Relaxed surfaces of BSb4Cu15Te20 (P-4)

Miller indices refer to the conventional cell with roughly a = 13.4 Å, c = 6.0 Å. A slab's termination, or an adsorbate's site, needn't be the most stable one. Unless it was free, the lattice is the bulk crystal's, which may come from another functional.

A (311) slab (3 B, 45 Cu, 12 Sb and 60 Te atoms), relaxed in r2SCAN with the first 40 atoms held:
120
Lattice="14.6724 0 0 7.3059 21.1952 0 0 0 22.4704" pbc="T T F"
Te 12.217 4.262 10.6
Te 12.458 0.004 10.72
Te 1.099 1.957 10.702
Te 8.413 19.275 10.686
Te 8.496 2.388 10.817
Te 5.144 4.339 10.825
Te 15.7 6.581 10.813
Te 15.665 10.419 10.83
Te 5.121 12.659 10.837
Te 8.448 14.589 10.801
Te 15.756 14.996 10.819
Te 12.365 16.967 10.781
Te 15.79 18.918 10.818
Te 11.95 8.487 10.949
Te 8.679 6.585 10.962
Te 8.656 10.388 10.967
Te 4.896 0.036 11.059
Te 4.896 8.548 11.144
Te 12.113 12.718 11.121
Te 19.584 16.884 11.136
Cu 13.395 2.213 11.582
Cu 9.862 4.403 11.617
Cu 13.263 6.379 11.606
Cu 2.424 0.016 11.693
Sb 9.819 0.046 11.747
Cu 6.126 2.17 11.735
Sb 2.426 4.276 11.682
Cu 6.244 6.47 11.744
B 9.761 8.492 11.734
Cu 13.267 10.534 11.74
Sb 9.695 16.954 11.735
Cu 13.414 19.09 11.734
Cu 20.762 19.069 11.718
Cu 17.086 8.512 11.751
Sb 17.106 12.692 11.773
Cu 13.383 14.838 11.753
Cu 17.113 16.944 11.756
Cu 6.26 10.605 11.863
Cu 9.661 12.58 11.852
Cu 6.139 14.751 11.871
Te 3.56 2.327 7.245
Te 10.886 14.948 7.229
Te 7.439 16.962 7.233
Te 10.924 18.994 7.207
Te 7.553 0.096 7.283
Te 3.517 6.235 7.314
Te 7.507 8.41 7.339
Te 10.893 10.365 7.326
Te 18.224 10.708 7.275
Te 14.757 12.693 7.292
Te 18.236 14.716 7.274
Te 18.248 19.278 7.292
Te 11.15 2.428 7.394
Te 14.334 4.287 7.376
Te 11.123 6.125 7.526
Te 14.651 0.098 7.633
Te 14.641 16.975 7.722
Te 7.402 4.294 7.802
Te 14.568 8.425 7.79
Te 7.328 12.648 7.927
Cu 8.523 19.124 8.114
Sb 4.909 0.072 8.227
Cu 12.179 0.175 8.166
Cu 1.129 2.294 8.152
Cu 15.857 14.816 8.25
Cu 8.537 14.871 8.239
Cu 12.154 16.967 8.21
Cu 15.865 19.126 8.243
Cu 8.728 2.183 8.256
Cu 4.891 4.28 8.254
B 12.221 4.256 8.345
Cu 15.775 6.243 8.257
Sb 4.875 8.47 8.313
Cu 15.849 10.581 8.26
Cu 4.804 12.708 8.279
Sb 12.144 12.677 8.291
Sb 19.527 16.982 8.299
Cu 8.701 6.367 8.401
Cu 12.124 8.349 8.388
Cu 8.569 10.481 8.405
Te 9.764 8.482 13.996
Te 2.491 0.041 14.246
Te 13.413 2.186 14.162
Te 9.855 4.245 14.205
Te 13.45 6.329 14.2
Te 6.108 2.12 14.302
Te 6.095 6.507 14.31
Te 17.185 8.562 14.313
Te 13.299 10.666 14.304
Te 13.281 14.786 14.311
Te 17.16 16.915 14.321
Te 20.718 18.998 14.266
Te 13.422 19.15 14.299
Cu 11.004 6.408 14.502
Cu 7.341 8.657 14.45
Cu 10.814 10.671 14.461
Te 6.184 10.856 14.492
B 7.275 12.761 14.512
Te 9.471 12.762 14.476
Te 6.172 14.669 14.459
Cu 11.013 2.126 14.75
Cu 3.673 2.157 14.744
Cu 14.676 4.238 14.708
Cu 3.708 10.7 14.723
Cu 10.829 14.835 14.704
Cu 18.367 14.78 14.711
Cu 7.293 16.886 14.683
Cu 10.989 19.121 14.73
Cu 7.356 0.043 14.801
Te 2.454 4.282 14.805
Cu 3.657 6.415 14.769
Cu 14.579 12.733 14.767
Te 17.022 12.735 14.84
Te 9.735 17.021 14.802
Cu 18.294 19.067 14.783
Te 9.802 0.008 14.941
Sb 14.643 0.029 15.521
Sb 7.388 4.319 15.564
Sb 14.623 8.5 15.562
Sb 14.62 16.934 15.592

A (311) slab (3 B, 45 Cu, 12 Sb and 60 Te atoms), relaxed in r2SCAN with the first 60 atoms held:
120
Lattice="14.6724 0 0 7.3059 21.1952 0 0 0 22.4704" pbc="T T F"
Sb 14.62 16.934 5.629
Sb 14.643 0.029 5.699
Sb 7.388 4.319 5.657
Sb 14.623 8.5 5.659
Te 9.802 0.008 6.28
Cu 7.356 0.043 6.419
Te 2.454 4.282 6.416
Te 17.022 12.735 6.381
Te 9.735 17.021 6.418
Cu 18.294 19.067 6.437
Cu 11.013 2.126 6.471
Cu 3.673 2.157 6.476
Cu 14.676 4.238 6.513
Cu 3.657 6.415 6.451
Cu 3.708 10.7 6.498
Cu 14.579 12.733 6.454
Cu 10.829 14.835 6.517
Cu 18.367 14.78 6.51
Cu 7.293 16.886 6.538
Cu 10.989 19.121 6.49
Cu 11.004 6.408 6.718
Te 6.184 10.856 6.728
B 7.275 12.761 6.709
Te 9.471 12.762 6.744
Cu 7.341 8.657 6.77
Cu 10.814 10.671 6.759
Te 6.172 14.669 6.761
Te 6.108 2.12 6.918
Te 6.095 6.507 6.91
Te 17.185 8.562 6.907
Te 13.299 10.666 6.916
Te 13.281 14.786 6.909
Te 17.16 16.915 6.899
Te 13.422 19.15 6.922
Te 2.491 0.041 6.975
Te 9.855 4.245 7.016
Te 13.45 6.329 7.021
Te 20.718 18.998 6.954
Te 13.413 2.186 7.059
Te 9.764 8.482 7.224
Cu 6.139 14.751 9.35
Cu 6.26 10.605 9.358
Cu 9.661 12.58 9.369
Sb 17.106 12.692 9.448
Cu 2.424 0.016 9.527
Sb 9.819 0.046 9.474
Cu 6.126 2.17 9.485
Sb 2.426 4.276 9.538
Cu 6.244 6.47 9.476
B 9.761 8.492 9.486
Cu 17.086 8.512 9.47
Cu 13.267 10.534 9.48
Cu 13.383 14.838 9.468
Cu 17.113 16.944 9.464
Sb 9.695 16.954 9.485
Cu 13.414 19.09 9.486
Cu 20.762 19.069 9.503
Cu 13.395 2.213 9.639
Cu 9.862 4.403 9.604
Cu 13.263 6.379 9.614
Te 4.886 8.537 10.097
Te 12.123 12.713 10.107
Te 19.573 16.898 10.112
Te 4.901 0.042 10.176
Te 8.659 10.377 10.237
Te 8.686 6.585 10.254
Te 11.945 8.475 10.261
Te 15.675 10.434 10.435
Te 15.761 14.978 10.439
Te 12.418 0.016 10.515
Te 1.117 1.995 10.535
Te 8.507 2.384 10.48
Te 5.13 4.338 10.466
Te 12.22 4.259 10.516
Te 15.698 6.575 10.478
Te 5.116 12.655 10.453
Te 8.438 14.576 10.479
Te 12.349 16.971 10.469
Te 15.805 18.945 10.46
Te 8.434 19.247 10.529
B 12.223 4.253 12.784
Cu 8.692 6.368 12.812
Cu 12.128 8.354 12.82
Cu 8.572 10.475 12.8
Sb 4.871 8.47 12.932
Sb 12.147 12.678 12.941
Sb 4.907 0.075 13.013
Cu 8.719 2.178 13.027
Cu 4.881 4.281 13.03
Cu 15.785 6.243 13.021
Cu 15.851 10.587 13.004
Cu 4.788 12.714 13.005
Cu 15.858 14.814 13.008
Cu 8.541 14.888 13.031
Cu 12.149 16.969 13.038
Sb 19.524 16.989 12.951
Cu 15.868 19.135 13.032
Cu 12.185 0.17 13.072
Cu 1.135 2.29 13.089
Cu 8.525 19.126 13.11
Te 7.329 12.651 13.264
Te 7.399 4.3 13.444
Te 14.565 8.428 13.446
Te 14.64 16.978 13.515
Te 14.654 0.096 13.603
Te 11.131 6.11 13.634
Te 11.167 2.445 13.792
Te 14.309 4.279 13.814
Te 7.51 8.414 13.884
Te 10.89 10.362 13.889
Te 7.542 0.096 13.992
Te 3.553 2.319 14.016
Te 3.519 6.242 13.967
Te 18.225 10.703 13.993
Te 14.751 12.695 13.964
Te 18.231 14.73 13.996
Te 10.894 14.944 14.023
Te 7.437 16.977 14.018
Te 10.92 18.997 14.032
Te 18.254 19.286 13.968

A (311) slab with H2O added as an adsorbate (3 B, 45 Cu, 2 H, 1 O, 12 Sb and 60 Te atoms), relaxed in r2SCAN with the first 60 atoms held:
123
Lattice="14.6724 0 0 7.3059 21.1952 0 0 0 22.4704" pbc="T T F"
Te 7.553 0.096 6.033
Te 3.56 2.327 5.995
Te 18.224 10.708 6.025
Te 14.757 12.693 6.042
Te 18.236 14.716 6.024
Te 10.886 14.948 5.979
Te 7.439 16.962 5.983
Te 10.924 18.994 5.957
Te 18.248 19.278 6.042
Te 11.15 2.428 6.144
Te 14.334 4.287 6.126
Te 3.517 6.235 6.064
Te 7.507 8.41 6.089
Te 10.893 10.365 6.076
Te 11.123 6.125 6.276
Te 14.651 0.098 6.383
Te 14.568 8.425 6.54
Te 14.641 16.975 6.472
Te 7.402 4.294 6.552
Te 7.328 12.648 6.677
Cu 12.179 0.175 6.916
Cu 1.129 2.294 6.902
Cu 8.523 19.124 6.864
Sb 4.909 0.072 6.977
Cu 8.728 2.183 7.006
Cu 4.891 4.28 7.004
Cu 15.775 6.243 7.007
Cu 15.849 10.581 7.01
Cu 4.804 12.708 7.029
Sb 12.144 12.677 7.041
Cu 15.857 14.816 7
Cu 8.537 14.871 6.989
Cu 12.154 16.967 6.96
Sb 19.527 16.982 7.049
Cu 15.865 19.126 6.993
B 12.221 4.256 7.095
Cu 12.124 8.349 7.138
Sb 4.875 8.47 7.063
Cu 8.701 6.367 7.151
Cu 8.569 10.481 7.155
Te 12.217 4.262 9.35
Te 8.413 19.275 9.436
Te 12.458 0.004 9.47
Te 1.099 1.957 9.452
Te 12.365 16.967 9.531
Te 8.496 2.388 9.567
Te 5.144 4.339 9.575
Te 15.7 6.581 9.563
Te 15.665 10.419 9.58
Te 5.121 12.659 9.587
Te 8.448 14.589 9.551
Te 15.756 14.996 9.569
Te 15.79 18.918 9.568
Te 8.679 6.585 9.712
Te 11.95 8.487 9.699
Te 8.656 10.388 9.717
Te 4.896 0.036 9.809
Te 4.896 8.548 9.894
Te 12.113 12.718 9.871
Te 19.584 16.884 9.886
Cu 13.404 2.201 10.302
Cu 13.271 6.389 10.342
Cu 2.408 0.017 10.401
Cu 9.855 4.405 10.35
B 9.771 8.482 10.42
Cu 20.77 19.086 10.424
Cu 6.132 2.185 10.477
Cu 6.248 6.457 10.499
Cu 17.072 8.513 10.49
Cu 13.278 10.524 10.49
Cu 13.394 14.854 10.476
Cu 17.09 16.945 10.494
Cu 13.424 19.074 10.46
Cu 6.26 10.592 10.612
Cu 9.665 12.578 10.6
Cu 6.132 14.76 10.57
Sb 9.709 16.967 10.643
Sb 9.816 0.044 10.685
Sb 2.433 4.273 10.659
Sb 17.089 12.689 10.704
Te 9.766 8.465 12.696
Te 13.389 2.222 12.887
Te 9.862 4.316 12.931
Te 13.382 6.355 12.932
Te 2.484 0.072 12.963
Te 6.078 2.123 13.042
Te 13.267 14.801 13.039
Te 20.694 19.02 12.983
Te 13.413 19.175 13.028
Te 6.068 6.524 13.061
Te 17.188 8.569 13.051
Cu 7.335 8.68 13.13
Te 13.288 10.685 13.053
Te 17.159 16.95 13.062
Cu 10.787 10.676 13.153
Te 6.166 10.877 13.238
B 7.26 12.783 13.244
Te 9.459 12.783 13.226
Te 6.157 14.692 13.168
Cu 7.283 16.915 13.433
Cu 3.642 2.199 13.524
Cu 10.975 2.16 13.486
Cu 14.657 4.283 13.456
Cu 18.351 10.728 13.485
Cu 14.571 12.753 13.536
Cu 18.347 14.8 13.476
Cu 10.812 14.87 13.463
Cu 10.975 19.148 13.483
Cu 18.271 19.122 13.548
Cu 7.355 0.063 13.574
Cu 3.631 6.412 13.57
Cu 10.966 6.472 13.616
Te 9.72 17.052 13.724
Te 17.01 12.762 13.797
Te 9.788 0.052 13.924
Te 2.414 4.302 13.865
Sb 14.628 0.055 14.227
Sb 7.387 4.323 14.274
Sb 14.613 8.5 14.282
Sb 14.607 16.953 14.315
O 10.957 6.538 15.819
H 11.776 6.116 16.1
H 10.254 5.974 16.156

A (311) slab with H2O added as an adsorbate (3 B, 45 Cu, 2 H, 1 O, 12 Sb and 60 Te atoms), relaxed in r2SCAN with the first 60 atoms held:
123
Lattice="14.6724 0 0 7.3059 21.1952 0 0 0 22.4704" pbc="T T F"
Sb 14.62 16.934 5.629
Sb 14.643 0.029 5.699
Sb 7.388 4.319 5.657
Sb 14.623 8.5 5.659
Te 9.802 0.008 6.28
Cu 7.356 0.043 6.419
Te 2.454 4.282 6.416
Te 17.022 12.735 6.381
Te 9.735 17.021 6.418
Cu 18.294 19.067 6.437
Cu 11.013 2.126 6.471
Cu 3.673 2.157 6.476
Cu 14.676 4.238 6.513
Cu 3.657 6.415 6.451
Cu 3.708 10.7 6.498
Cu 14.579 12.733 6.454
Cu 10.829 14.835 6.517
Cu 18.367 14.78 6.51
Cu 7.293 16.886 6.538
Cu 10.989 19.121 6.49
Cu 11.004 6.408 6.718
Te 6.184 10.856 6.728
B 7.275 12.761 6.709
Te 9.471 12.762 6.744
Cu 7.341 8.657 6.77
Cu 10.814 10.671 6.759
Te 6.172 14.669 6.761
Te 6.108 2.12 6.918
Te 6.095 6.507 6.91
Te 17.185 8.562 6.907
Te 13.299 10.666 6.916
Te 13.281 14.786 6.909
Te 17.16 16.915 6.899
Te 13.422 19.15 6.922
Te 2.491 0.041 6.975
Te 9.855 4.245 7.016
Te 13.45 6.329 7.021
Te 20.718 18.998 6.954
Te 13.413 2.186 7.059
Te 9.764 8.482 7.224
Cu 6.139 14.751 9.35
Cu 6.26 10.605 9.358
Cu 9.661 12.58 9.369
Sb 17.106 12.692 9.448
Cu 2.424 0.016 9.527
Sb 9.819 0.046 9.474
Cu 6.126 2.17 9.485
Sb 2.426 4.276 9.538
Cu 6.244 6.47 9.476
B 9.761 8.492 9.486
Cu 17.086 8.512 9.47
Cu 13.267 10.534 9.48
Cu 13.383 14.838 9.468
Cu 17.113 16.944 9.464
Sb 9.695 16.954 9.485
Cu 13.414 19.09 9.486
Cu 20.762 19.069 9.503
Cu 13.395 2.213 9.639
Cu 9.862 4.403 9.604
Cu 13.263 6.379 9.614
Te 4.887 8.538 10.088
Te 12.123 12.713 10.096
Te 19.574 16.898 10.113
Te 4.902 0.042 10.177
Te 8.683 6.59 10.264
Te 11.94 8.477 10.266
Te 8.66 10.372 10.256
Te 15.673 10.432 10.435
Te 15.761 14.976 10.44
Te 12.417 0.015 10.517
Te 1.117 1.997 10.537
Te 8.506 2.383 10.479
Te 5.128 4.339 10.468
Te 12.221 4.258 10.52
Te 15.697 6.574 10.478
Te 5.117 12.654 10.457
Te 8.438 14.577 10.479
Te 12.347 16.971 10.471
Te 15.805 18.946 10.461
Te 8.434 19.246 10.53
B 12.231 4.249 12.79
Cu 8.68 6.393 12.827
Cu 12.111 8.368 12.829
Cu 8.579 10.444 12.83
Sb 4.889 8.47 12.919
Sb 12.133 12.661 12.925
Sb 4.911 0.076 13.012
Cu 8.72 2.188 13.028
Cu 4.88 4.286 13.034
Cu 15.785 6.251 13.024
Cu 15.847 10.587 13.003
Cu 4.782 12.706 13.009
Cu 15.854 14.809 13.01
Cu 8.541 14.88 13.033
Cu 12.143 16.964 13.04
Sb 19.523 16.984 12.951
Cu 15.867 19.137 13.035
Cu 12.18 0.166 13.076
Cu 1.137 2.284 13.094
Cu 8.528 19.117 13.111
Te 7.328 12.638 13.26
Te 7.4 4.311 13.453
Te 14.552 8.429 13.455
Te 14.639 16.977 13.516
Te 14.652 0.09 13.603
Te 11.135 6.105 13.633
Te 11.169 2.442 13.8
Te 14.315 4.279 13.818
Te 10.892 10.37 13.948
Te 7.543 0.102 13.994
Te 3.556 2.32 14.017
Te 3.521 6.258 13.962
Te 7.486 8.416 13.955
Te 18.224 10.686 13.991
Te 14.731 12.693 13.957
Te 18.23 14.727 13.998
Te 10.897 14.929 14.021
Te 7.431 16.969 14.019
Te 10.923 19 14.034
Te 18.254 19.28 13.973
H 10.41 7.451 16.108
O 9.863 8.245 16.139
H 10.189 8.75 16.889

A (311) slab with H2O added as an adsorbate (3 B, 45 Cu, 2 H, 1 O, 12 Sb and 60 Te atoms), relaxed in r2SCAN with the first 60 atoms held:
123
Lattice="14.6724 0 0 7.3059 21.1952 0 0 0 22.4704" pbc="T T F"
Te 7.553 0.096 6.033
Te 3.56 2.327 5.995
Te 18.224 10.708 6.025
Te 14.757 12.693 6.042
Te 18.236 14.716 6.024
Te 10.886 14.948 5.979
Te 7.439 16.962 5.983
Te 10.924 18.994 5.957
Te 18.248 19.278 6.042
Te 11.15 2.428 6.144
Te 14.334 4.287 6.126
Te 3.517 6.235 6.064
Te 7.507 8.41 6.089
Te 10.893 10.365 6.076
Te 11.123 6.125 6.276
Te 14.651 0.098 6.383
Te 14.568 8.425 6.54
Te 14.641 16.975 6.472
Te 7.402 4.294 6.552
Te 7.328 12.648 6.677
Cu 12.179 0.175 6.916
Cu 1.129 2.294 6.902
Cu 8.523 19.124 6.864
Sb 4.909 0.072 6.977
Cu 8.728 2.183 7.006
Cu 4.891 4.28 7.004
Cu 15.775 6.243 7.007
Cu 15.849 10.581 7.01
Cu 4.804 12.708 7.029
Sb 12.144 12.677 7.041
Cu 15.857 14.816 7
Cu 8.537 14.871 6.989
Cu 12.154 16.967 6.96
Sb 19.527 16.982 7.049
Cu 15.865 19.126 6.993
B 12.221 4.256 7.095
Cu 12.124 8.349 7.138
Sb 4.875 8.47 7.063
Cu 8.701 6.367 7.151
Cu 8.569 10.481 7.155
Te 12.217 4.262 9.35
Te 8.413 19.275 9.436
Te 12.458 0.004 9.47
Te 1.099 1.957 9.452
Te 12.365 16.967 9.531
Te 8.496 2.388 9.567
Te 5.144 4.339 9.575
Te 15.7 6.581 9.563
Te 15.665 10.419 9.58
Te 5.121 12.659 9.587
Te 8.448 14.589 9.551
Te 15.756 14.996 9.569
Te 15.79 18.918 9.568
Te 8.679 6.585 9.712
Te 11.95 8.487 9.699
Te 8.656 10.388 9.717
Te 4.896 0.036 9.809
Te 4.896 8.548 9.894
Te 12.113 12.718 9.871
Te 19.584 16.884 9.886
Cu 13.405 2.202 10.3
Cu 2.408 0.017 10.401
Cu 9.857 4.405 10.373
Cu 13.27 6.389 10.37
B 9.762 8.494 10.407
Cu 20.77 19.086 10.424
Cu 6.134 2.186 10.479
Cu 6.248 6.457 10.498
Cu 17.071 8.511 10.487
Cu 13.278 10.523 10.498
Cu 13.394 14.854 10.476
Cu 17.09 16.944 10.491
Cu 13.423 19.074 10.459
Cu 6.259 10.591 10.613
Cu 9.668 12.577 10.605
Cu 6.133 14.759 10.571
Sb 9.71 16.966 10.645
Sb 9.816 0.04 10.692
Sb 2.437 4.272 10.657
Sb 17.09 12.687 10.704
Te 9.747 8.478 12.69
Te 13.404 2.194 12.888
Te 2.493 0.056 12.963
Te 6.106 2.112 13.044
Te 9.855 4.217 12.959
Te 13.469 6.326 12.97
Te 17.172 8.565 13.047
Te 13.274 14.793 13.039
Te 20.705 19.005 12.981
Te 13.423 19.163 13.027
Cu 11.005 6.396 13.148
Te 6.074 6.506 13.061
Cu 10.806 10.68 13.121
Te 13.306 10.675 13.066
Te 17.161 16.925 13.057
Cu 7.318 8.666 13.152
Te 6.171 10.874 13.237
B 7.269 12.776 13.243
Te 9.469 12.778 13.231
Te 6.167 14.685 13.17
Cu 7.295 16.903 13.435
Cu 11.009 2.09 13.523
Cu 3.671 2.168 13.523
Cu 14.693 4.224 13.483
Cu 18.357 10.711 13.48
Cu 14.58 12.749 13.541
Cu 18.36 14.783 13.475
Cu 10.822 14.863 13.466
Cu 10.988 19.136 13.485
Cu 7.368 0.045 13.585
Cu 3.634 6.417 13.563
Cu 18.286 19.083 13.557
Te 9.73 17.043 13.728
Te 2.455 4.281 13.828
Te 17.019 12.747 13.789
Te 9.797 0.002 13.95
Sb 14.64 0.033 14.235
Sb 7.379 4.317 14.304
Sb 14.614 16.942 14.318
Sb 14.62 8.508 14.358
H 11.483 9.045 15.28
H 11.65 7.569 15.598
O 11.979 8.441 15.847

A (311) slab with NH3 added as an adsorbate (3 B, 45 Cu, 3 H, 1 N, 12 Sb and 60 Te atoms), relaxed in r2SCAN with the first 60 atoms held:
124
Lattice="14.6724 0 0 7.3059 21.1952 0 0 0 22.4704" pbc="T T F"
Te 7.553 0.096 6.033
Te 3.56 2.327 5.995
Te 18.224 10.708 6.025
Te 14.757 12.693 6.042
Te 18.236 14.716 6.024
Te 10.886 14.948 5.979
Te 7.439 16.962 5.983
Te 10.924 18.994 5.957
Te 18.248 19.278 6.042
Te 11.15 2.428 6.144
Te 14.334 4.287 6.126
Te 3.517 6.235 6.064
Te 7.507 8.41 6.089
Te 10.893 10.365 6.076
Te 11.123 6.125 6.276
Te 14.651 0.098 6.383
Te 14.568 8.425 6.54
Te 14.641 16.975 6.472
Te 7.402 4.294 6.552
Te 7.328 12.648 6.677
Cu 12.179 0.175 6.916
Cu 1.129 2.294 6.902
Cu 8.523 19.124 6.864
Sb 4.909 0.072 6.977
Cu 8.728 2.183 7.006
Cu 4.891 4.28 7.004
Cu 15.775 6.243 7.007
Cu 15.849 10.581 7.01
Cu 4.804 12.708 7.029
Sb 12.144 12.677 7.041
Cu 15.857 14.816 7
Cu 8.537 14.871 6.989
Cu 12.154 16.967 6.96
Sb 19.527 16.982 7.049
Cu 15.865 19.126 6.993
B 12.221 4.256 7.095
Cu 12.124 8.349 7.138
Sb 4.875 8.47 7.063
Cu 8.701 6.367 7.151
Cu 8.569 10.481 7.155
Te 12.217 4.262 9.35
Te 8.413 19.275 9.436
Te 12.458 0.004 9.47
Te 1.099 1.957 9.452
Te 12.365 16.967 9.531
Te 8.496 2.388 9.567
Te 5.144 4.339 9.575
Te 15.7 6.581 9.563
Te 15.665 10.419 9.58
Te 5.121 12.659 9.587
Te 8.448 14.589 9.551
Te 15.756 14.996 9.569
Te 15.79 18.918 9.568
Te 8.679 6.585 9.712
Te 11.95 8.487 9.699
Te 8.656 10.388 9.717
Te 4.896 0.036 9.809
Te 4.896 8.548 9.894
Te 12.113 12.718 9.871
Te 19.584 16.884 9.886
Cu 13.404 2.202 10.302
Cu 2.409 0.018 10.404
Cu 9.855 4.403 10.375
Cu 13.271 6.388 10.36
B 9.763 8.497 10.427
Cu 20.767 19.087 10.429
Cu 6.135 2.186 10.479
Cu 6.249 6.454 10.501
Cu 17.073 8.51 10.496
Cu 13.277 10.524 10.492
Cu 6.134 14.758 10.546
Cu 13.393 14.851 10.48
Cu 17.092 16.946 10.493
Cu 13.425 19.075 10.462
Cu 6.261 10.6 10.593
Cu 9.658 12.581 10.589
Sb 9.709 16.967 10.643
Sb 9.816 0.038 10.683
Sb 2.436 4.271 10.657
Sb 17.085 12.688 10.72
Te 9.766 8.49 12.713
Te 13.405 2.193 12.89
Te 2.495 0.027 12.967
Te 6.102 2.097 13.044
Te 9.864 4.228 12.963
Te 13.461 6.313 12.952
Te 13.293 14.767 13.046
Te 20.72 18.991 12.991
Te 13.401 19.139 13.03
Te 6.089 6.495 13.067
Te 17.204 8.567 13.06
Te 13.332 10.679 13.059
Te 6.144 14.69 13.095
Te 17.164 16.896 13.061
Cu 11.004 6.408 13.212
Cu 7.342 8.647 13.239
Cu 10.839 10.668 13.246
Te 6.156 10.836 13.162
Te 9.489 12.763 13.161
Cu 3.663 2.15 13.518
Cu 11.004 2.088 13.514
Cu 14.699 4.223 13.482
Cu 7.279 16.88 13.514
Cu 10.965 19.093 13.508
Cu 18.292 19.06 13.538
Cu 7.359 0.019 13.569
Cu 3.645 6.404 13.563
Cu 3.693 10.71 13.605
Cu 14.629 12.741 13.583
Cu 10.851 14.824 13.555
Cu 18.362 14.766 13.579
B 7.258 12.775 13.744
Te 2.46 4.271 13.842
Te 9.721 16.992 13.793
Te 17.102 21.181 13.903
Te 17.044 12.737 14.017
Sb 14.639 0.031 14.234
Sb 7.383 4.297 14.304
Sb 14.637 8.493 14.3
Sb 14.619 16.929 14.314
N 7.224 12.823 15.355
H 6.259 12.831 15.688
H 7.685 13.666 15.701
H 7.696 12.013 15.756

A (311) slab (3 B, 45 Cu, 12 Sb and 60 Te atoms), relaxed in r2SCAN with the first 60 atoms held:
120
Lattice="14.6724 0 0 7.3059 21.1952 0 0 0 22.4704" pbc="T T F"
Te 7.553 0.096 6.033
Te 3.56 2.327 5.995
Te 18.224 10.708 6.025
Te 14.757 12.693 6.042
Te 18.236 14.716 6.024
Te 10.886 14.948 5.979
Te 7.439 16.962 5.983
Te 10.924 18.994 5.957
Te 18.248 19.278 6.042
Te 11.15 2.428 6.144
Te 14.334 4.287 6.126
Te 3.517 6.235 6.064
Te 7.507 8.41 6.089
Te 10.893 10.365 6.076
Te 11.123 6.125 6.276
Te 14.651 0.098 6.383
Te 14.568 8.425 6.54
Te 14.641 16.975 6.472
Te 7.402 4.294 6.552
Te 7.328 12.648 6.677
Cu 12.179 0.175 6.916
Cu 1.129 2.294 6.902
Cu 8.523 19.124 6.864
Sb 4.909 0.072 6.977
Cu 8.728 2.183 7.006
Cu 4.891 4.28 7.004
Cu 15.775 6.243 7.007
Cu 15.849 10.581 7.01
Cu 4.804 12.708 7.029
Sb 12.144 12.677 7.041
Cu 15.857 14.816 7
Cu 8.537 14.871 6.989
Cu 12.154 16.967 6.96
Sb 19.527 16.982 7.049
Cu 15.865 19.126 6.993
B 12.221 4.256 7.095
Cu 12.124 8.349 7.138
Sb 4.875 8.47 7.063
Cu 8.701 6.367 7.151
Cu 8.569 10.481 7.155
Te 12.217 4.262 9.35
Te 8.413 19.275 9.436
Te 12.458 0.004 9.47
Te 1.099 1.957 9.452
Te 12.365 16.967 9.531
Te 8.496 2.388 9.567
Te 5.144 4.339 9.575
Te 15.7 6.581 9.563
Te 15.665 10.419 9.58
Te 5.121 12.659 9.587
Te 8.448 14.589 9.551
Te 15.756 14.996 9.569
Te 15.79 18.918 9.568
Te 8.679 6.585 9.712
Te 11.95 8.487 9.699
Te 8.656 10.388 9.717
Te 4.896 0.036 9.809
Te 4.896 8.548 9.894
Te 12.113 12.718 9.871
Te 19.584 16.884 9.886
Cu 13.404 2.202 10.3
Cu 2.408 0.016 10.401
Cu 9.855 4.404 10.37
Cu 13.271 6.388 10.359
B 9.765 8.493 10.417
Cu 20.77 19.086 10.424
Cu 6.134 2.186 10.478
Cu 6.249 6.457 10.496
Cu 17.071 8.512 10.492
Cu 13.278 10.524 10.486
Cu 13.394 14.854 10.476
Cu 17.09 16.944 10.491
Cu 13.423 19.074 10.46
Cu 6.26 10.592 10.611
Cu 9.666 12.578 10.6
Cu 6.133 14.76 10.57
Sb 9.709 16.966 10.645
Sb 9.816 0.041 10.69
Sb 2.437 4.271 10.66
Sb 17.089 12.687 10.705
Te 9.76 8.481 12.695
Te 13.405 2.197 12.887
Te 2.493 0.056 12.963
Te 6.105 2.117 13.044
Te 9.859 4.234 12.957
Te 13.46 6.317 12.952
Te 13.297 10.675 13.05
Te 13.272 14.79 13.038
Te 20.705 19.006 12.981
Te 13.419 19.162 13.028
Te 6.08 6.509 13.058
Te 17.191 8.56 13.054
Te 17.159 16.926 13.058
Cu 11.006 6.409 13.214
Cu 7.331 8.667 13.154
Cu 10.801 10.678 13.168
Te 6.171 10.869 13.234
B 7.264 12.776 13.242
Te 9.463 12.777 13.223
Te 6.161 14.683 13.167
Cu 7.291 16.901 13.433
Cu 11.008 2.102 13.517
Cu 3.67 2.17 13.526
Cu 14.697 4.227 13.484
Cu 18.358 10.716 13.489
Cu 14.577 12.744 13.539
Cu 18.353 14.781 13.477
Cu 10.819 14.86 13.464
Cu 10.983 19.133 13.484
Cu 7.365 0.047 13.579
Cu 3.643 6.407 13.573
Cu 18.285 19.085 13.553
Te 9.727 17.04 13.73
Te 17.014 12.746 13.804
Te 9.797 0.009 13.929
Te 2.455 4.28 13.854
Sb 14.64 0.035 14.234
Sb 7.384 4.32 14.304
Sb 14.622 8.504 14.301
Sb 14.611 16.941 14.318
